Relaxed point defects in Mg4CdSe5 (P3m1)

Each is one defect in a periodic cell, named by the atoms that it adds and removes. Nearby atoms may have rearranged, and its site needn't be the most stable one. Unless it was free, the lattice is the bulk crystal's, which may come from another functional.

Au in place of one Mg atom (AuCd8Mg31Se40, charge +1), loosely relaxed in r2SCAN+rVV10:
80
Lattice="8.4631 0 0 4.2316 7.3293 0 0 0 34.205" pbc="T T T"
Mg 6.26 3.624 0.029
Mg 10.485 3.628 0.007
Mg 8.374 7.278 0.008
Mg 12.631 7.303 0.018
Se 10.514 6.082 0.745
Se 4.145 2.403 0.751
Se 8.385 2.415 0.778
Se 6.272 6.07 0.78
Mg 4.168 2.405 3.349
Mg 10.525 6.075 3.345
Mg 8.404 2.409 3.37
Mg 6.288 6.073 3.371
Se 6.279 3.622 4.139
Se 10.518 3.631 4.136
Se 8.406 7.289 4.135
Se 12.631 7.291 4.144
Mg 4.23 0.003 6.719
Mg 8.458 0.004 6.726
Mg 6.34 3.667 6.721
Mg 10.576 3.671 6.719
Se 4.232 2.45 7.516
Se 8.465 2.455 7.515
Se 6.351 6.116 7.514
Se 10.581 6.117 7.521
Mg 4.228 2.436 10.09
Mg 8.46 2.439 10.091
Mg 6.346 6.101 10.09
Mg 10.576 6.101 10.096
Se 2.11 3.654 10.905
Se 6.339 3.654 10.904
Se 4.227 7.321 10.901
Se 8.456 7.321 10.904
Mg 0.049 0.029 13.469
Mg 4.277 0.029 13.472
Mg 2.165 3.689 13.473
Mg 6.39 3.689 13.473
Se 4.284 2.473 14.309
Se 8.517 2.477 14.291
Se 6.402 6.139 14.292
Se 10.634 6.14 14.285
Mg 8.522 2.473 16.848
Mg 6.411 6.126 16.849
Mg 10.641 6.132 16.839
Mg 4.289 2.463 16.872
Se 0.059 0.022 17.674
Se 4.295 0.007 17.698
Se 2.167 3.695 17.697
Se 6.405 3.684 17.697
Mg 0.149 0.085 20.215
Mg 4.383 0.061 20.249
Mg 6.477 3.737 20.249
Mg 2.249 3.762 20.247
Se 4.357 2.513 21.019
Se 8.61 2.522 21.064
Se 6.488 6.193 21.063
Se 10.76 6.211 21.122
Cd 4.245 2.434 23.625
Cd 8.559 2.468 23.683
Cd 6.418 6.155 23.684
Cd 10.704 6.161 23.757
Se 6.388 3.676 24.57
Se 4.338 0.026 24.677
Se 2.208 3.726 24.688
Se 0.191 0.107 24.87
Mg 6.019 3.47 27.052
Mg 10.531 3.742 27.237
Mg 8.485 7.256 27.227
Au 0.489 0.297 27.478
Se 8.257 2.637 27.938
Se 6.385 5.838 27.931
Se 4.026 2.326 28.061
Se 10.688 6.188 28.056
Cd 8.26 2.335 30.623
Cd 6.143 5.971 30.619
Cd 10.407 6 30.639
Cd 4.052 2.321 30.726
Se 6.185 3.567 31.632
Se 10.393 3.572 31.601
Se 8.286 7.195 31.602
Se 12.551 7.249 31.604

Au in place of one Mg atom (AuCd8Mg31Se40, charge -1), relaxed in r2SCAN+rVV10:
80
Lattice="8.4631 0 0 4.2316 7.3293 0 0 0 34.205" pbc="T T T"
Se 4.23 2.439 0.798
Se 8.472 2.453 0.782
Se 6.358 6.119 0.784
Se 10.59 6.111 0.799
Mg 4.214 2.425 3.34
Mg 8.45 2.429 3.326
Mg 6.334 6.096 3.328
Mg 10.566 6.092 3.339
Se 6.328 3.647 4.175
Se 10.558 3.645 4.185
Se 8.444 7.307 4.186
Se 12.677 7.313 4.18
Mg 0.014 0.015 6.735
Mg 4.246 0.011 6.739
Mg 2.128 3.677 6.738
Mg 6.362 3.679 6.731
Se 4.252 2.461 7.562
Se 8.48 2.461 7.566
Se 6.365 6.125 7.565
Se 10.599 6.125 7.566
Mg 4.223 2.436 10.128
Mg 8.454 2.436 10.134
Mg 6.338 6.102 10.133
Mg 10.571 6.101 10.133
Se 6.333 3.654 10.934
Se 10.566 3.652 10.935
Se 8.45 7.319 10.935
Se 12.681 7.318 10.94
Mg 0.008 0.008 13.523
Mg 4.24 0.008 13.516
Mg 2.126 3.67 13.516
Mg 6.352 3.672 13.514
Se 4.245 2.454 14.31
Se 8.474 2.458 14.301
Se 6.362 6.117 14.304
Se 10.59 6.117 14.302
Mg 4.212 2.423 16.907
Mg 8.438 2.43 16.896
Mg 6.329 6.084 16.899
Mg 10.555 6.084 16.896
Se 12.667 7.307 17.638
Se 6.32 3.641 17.675
Se 10.551 3.638 17.662
Se 8.437 7.302 17.661
Mg 12.685 7.326 20.237
Mg 6.336 3.658 20.291
Mg 10.568 3.653 20.271
Mg 8.457 7.318 20.27
Se 4.221 2.433 21.006
Se 8.46 2.433 21.005
Se 6.336 6.115 20.993
Se 10.584 6.105 20.986
Cd 8.421 2.272 23.709
Cd 4.135 2.365 23.718
Cd 10.634 6.113 23.69
Cd 6.189 6.15 23.693
Se 6.302 3.643 24.492
Se 10.508 3.649 24.593
Se 8.435 7.245 24.588
Se 12.65 7.296 24.824
Mg 6.141 3.66 27.029
Mg 10.586 3.755 27.192
Mg 8.627 7.223 27.184
Au 0.895 0.677 27.809
Se 4.186 2.371 27.94
Se 10.82 6.185 27.886
Se 6.538 5.992 28.011
Se 8.343 2.904 28.052
Cd 10.506 6.022 30.423
Cd 4.161 2.368 30.576
Cd 8.405 2.362 30.627
Cd 6.293 6.041 30.624
Se 6.279 3.601 31.631
Se 10.543 3.637 31.595
Se 8.457 7.263 31.592
Se 12.631 7.258 31.607
Mg 8.463 0.002 34.131
Mg 2.123 3.671 34.128
Mg 8.478 7.326 34.127
Mg 6.337 3.664 34.154

Au in place of one Mg atom (AuCd8Mg31Se40, atomic moments summing to 0.7 μB), relaxed in r2SCAN+rVV10:
80
Lattice="8.4631 0 0 4.2316 7.3293 0 0 0 34.205" pbc="T T T"
Mg 6.271 3.627 -0.002
Se 4.156 2.407 0.778
Se 8.402 2.417 0.783
Se 6.284 6.08 0.785
Se 10.523 6.084 0.771
Mg 4.162 2.402 3.349
Mg 10.517 6.071 3.343
Mg 8.401 2.405 3.353
Mg 6.283 6.071 3.354
Se 6.277 3.621 4.158
Se 10.511 3.626 4.162
Se 8.398 7.285 4.162
Se 12.626 7.288 4.164
Mg 4.222 -0.001 6.732
Mg 8.452 0.001 6.733
Mg 6.335 3.664 6.728
Mg 10.568 3.667 6.732
Se 4.227 2.448 7.539
Se 8.458 2.45 7.539
Se 6.343 6.113 7.539
Se 10.575 6.114 7.544
Mg 4.231 2.439 10.11
Mg 8.462 2.439 10.111
Mg 6.347 6.103 10.111
Mg 10.579 6.104 10.116
Se 2.112 3.655 10.92
Se 6.343 3.656 10.921
Se 4.229 7.322 10.921
Se 8.458 7.322 10.92
Mg 0.055 0.032 13.493
Mg 4.281 0.032 13.491
Mg 2.169 3.692 13.491
Mg 6.396 3.693 13.492
Se 4.289 2.477 14.311
Se 8.52 2.48 14.301
Se 6.407 6.141 14.302
Se 10.637 6.143 14.29
Mg 4.286 2.466 16.885
Mg 8.519 2.474 16.872
Mg 6.409 6.127 16.874
Mg 10.636 6.133 16.857
Se 0.053 0.021 17.659
Se 4.29 0.013 17.683
Se 2.165 3.694 17.681
Se 6.399 3.684 17.687
Mg 0.103 0.059 20.224
Mg 4.339 0.04 20.256
Mg 2.206 3.736 20.254
Mg 6.436 3.714 20.264
Se 4.315 2.492 21.006
Se 8.566 2.497 21.034
Se 6.444 6.17 21.032
Se 10.705 6.181 21.079
Cd 4.211 2.419 23.652
Cd 8.512 2.384 23.685
Cd 10.669 6.142 23.746
Cd 6.327 6.158 23.685
Se 6.364 3.665 24.532
Se 8.51 7.325 24.64
Se 2.147 3.691 24.65
Se 0.095 0.049 24.849
Mg 6.086 3.511 27.037
Mg 10.544 3.766 27.218
Mg 8.516 7.246 27.207
Au 0.638 0.386 27.538
Se 4.071 2.347 28.007
Se 8.307 2.694 27.974
Se 6.456 5.858 27.966
Se 10.715 6.199 27.992
Cd 8.307 2.362 30.627
Cd 6.198 5.991 30.625
Cd 10.447 6.021 30.569
Cd 4.08 2.337 30.663
Se 6.206 3.574 31.637
Se 10.442 3.603 31.598
Se 8.34 7.222 31.6
Se 12.582 7.261 31.595
Mg 10.506 3.636 34.168
Mg 8.394 7.288 34.17
Mg 12.635 7.302 34.168
